Relaxed structures: Sc6WO12

In Sc6WO12, every Sc atom was replaced by Al or Tl. Each began in the structure of Sc6WO12, and the atoms and the lattice relaxed within its symmetry.

Sc6WO12 (R-3), relaxed in SCAN+rVV10 (VASP):
{"group": "R-3", "cell": {"a": 9.236, "c": 8.716}, "sites": [["O", "18f", 0.0244, 0.8074, 0.3944], ["O", "18f", 0.0257, 0.84, 0.8796], ["Sc", "18f", 0.0334, 0.7831, 0.639], ["W", "3a", 0, 0, 0]]}

Al6WO12 (R-3), relaxed in SCAN+rVV10 (VASP):
{"group": "R-3", "cell": {"a": 8.583, "c": 8.018}, "sites": [["Al", "18f", 0.017, 0.779, 0.6347], ["O", "18f", 0.0004, 0.8144, 0.8701], ["O", "18f", 0.01, 0.8036, 0.386], ["W", "3a", 0, 0, 0]]}

Tl6WO12 (R-3), relaxed in r2SCAN (our DFT code):
{"group": "R-3", "cell": {"a": 9.769, "c": 9.399}, "sites": [["O", "18f", 0.0199, 0.7973, 0.397], ["O", "18f", 0.0249, 0.85, 0.8861], ["Tl", "18f", 0.0416, 0.786, 0.6516], ["W", "3a", 0, 0, 0]]}

Tl6WO12 (R-3), relaxed in SCAN+rVV10 (VASP):
{"group": "R-3", "cell": {"a": 9.744, "c": 9.383}, "sites": [["O", "18f", 0.0203, 0.798, 0.3972], ["O", "18f", 0.0251, 0.8494, 0.886], ["Tl", "18f", 0.0411, 0.7863, 0.6521], ["W", "3a", 0, 0, 0]]}

Tl6WO12 (R-3), held on the lattice of Sc6WO12, relaxed in r2SCAN (our DFT code):
{"group": "R-3", "cell": {"a": 9.242, "c": 8.728}, "sites": [["O", "18f", 0.0257, 0.8077, 0.3929], ["O", "18f", 0.0461, 0.8587, 0.8816], ["Tl", "18f", 0.0436, 0.7812, 0.6448], ["W", "3a", 0, 0, 0]]}

Tl6WO12 (R-3), held on the lattice of Sc6WO12, relaxed in PBEsol (our DFT code):
{"group": "R-3", "cell": {"a": 9.199, "c": 8.693}, "sites": [["O", "18f", 0.0263, 0.8091, 0.3925], ["O", "18f", 0.0479, 0.8596, 0.8807], ["Tl", "18f", 0.0441, 0.78, 0.6439], ["W", "3a", 0, 0, 0]]}

Tl6WO12 (R-3), held on the lattice of Sc6WO12, relaxed in SCAN+rVV10 (VASP):
{"group": "R-3", "cell": {"a": 9.236, "c": 8.717}, "sites": [["O", "18f", 0.0259, 0.8079, 0.3925], ["O", "18f", 0.0467, 0.8588, 0.8812], ["Tl", "18f", 0.0438, 0.7811, 0.6444], ["W", "3a", 0, 0, 0]]}
